Relaxed structures: WMg6

In WMg6, every W atom was replaced by V, Cr or Mo. Each began in the structure of WMg6, and the atoms and the lattice relaxed within its symmetry.

WMg6 (Fm-3m), relaxed in r2SCAN (VASP):
{"group": "Fm-3m", "cell": {"a": 8.472}, "sites": [["Mg", "24d", 0, 0.25, 0.25], ["W", "4a", 0, 0, 0]]}

WMg6 (Fm-3m), relaxed in MS-PBEl (VASP):
{"group": "Fm-3m", "cell": {"a": 8.526}, "sites": [["Mg", "24d", 0, 0.25, 0.25], ["W", "4a", 0, 0, 0]]}

WMg6 (Fm-3m), relaxed in revTPSS (VASP):
{"group": "Fm-3m", "cell": {"a": 8.466}, "sites": [["Mg", "24d", 0, 0.25, 0.25], ["W", "4a", 0, 0, 0]]}

WMg6 (Fm-3m), relaxed in LDA (SIESTA):
{"group": "Fm-3m", "cell": {"a": 8.38}, "sites": [["Mg", "24d", 0, 0.25, 0.25], ["W", "4a", 0, 0, 0]]}

CrMg6 (Fm-3m), spin-polarized, not the ground state, unstable to distortion according to a learned potential, relaxed in r2SCAN (VASP):
{"group": "Fm-3m", "cell": {"a": 8.667}, "sites": [["Cr", "4a", 0, 0, 0], ["Mg", "24d", 0, 0.25, 0.25]]}

CrMg6 (Fm-3m), spin-polarized, not the ground state, unstable to distortion according to a learned potential, relaxed in PBEsol (VASP):
{"group": "Fm-3m", "cell": {"a": 8.6}, "sites": [["Cr", "4a", 0, 0, 0], ["Mg", "24d", 0, 0.25, 0.25]]}

CrMg6 (Fm-3m), spin-polarized, not the ground state, unstable to distortion according to a learned potential, relaxed in MS-PBEl (VASP):
{"group": "Fm-3m", "cell": {"a": 8.745}, "sites": [["Cr", "4a", 0, 0, 0], ["Mg", "24d", 0, 0.25, 0.25]]}

CrMg6 (Fm-3m), spin-polarized, not the ground state, unstable to distortion according to a learned potential, relaxed in revTPSS (VASP):
{"group": "Fm-3m", "cell": {"a": 8.633}, "sites": [["Cr", "4a", 0, 0, 0], ["Mg", "24d", 0, 0.25, 0.25]]}

CrMg6 (Fm-3m), spin-polarized, not the ground state, unstable to distortion according to a learned potential, relaxed in HSE06 (VASP):
{"group": "Fm-3m", "cell": {"a": 8.732}, "sites": [["Cr", "4a", 0, 0, 0], ["Mg", "24d", 0, 0.25, 0.25]]}

MoMg6 (Fm-3m), relaxed in PBEsol (VASP):
{"group": "Fm-3m", "cell": {"a": 8.475}, "sites": [["Mg", "24d", 0, 0.25, 0.25], ["Mo", "4a", 0, 0, 0]]}

MoMg6 (Fm-3m), relaxed in MS-PBEl (VASP):
{"group": "Fm-3m", "cell": {"a": 8.561}, "sites": [["Mg", "24d", 0, 0.25, 0.25], ["Mo", "4a", 0, 0, 0]]}

MoMg6 (Fm-3m), relaxed in revTPSS (VASP):
{"group": "Fm-3m", "cell": {"a": 8.495}, "sites": [["Mg", "24d", 0, 0.25, 0.25], ["Mo", "4a", 0, 0, 0]]}

MoMg6 (Fm-3m), relaxed in HSE06 (VASP):
{"group": "Fm-3m", "cell": {"a": 8.485}, "sites": [["Mg", "24d", 0, 0.25, 0.25], ["Mo", "4a", 0, 0, 0]]}

MoMg6 (Fm-3m), relaxed in LDA (SIESTA):
{"group": "Fm-3m", "cell": {"a": 8.401}, "sites": [["Mg", "24d", 0, 0.25, 0.25], ["Mo", "4a", 0, 0, 0]]}
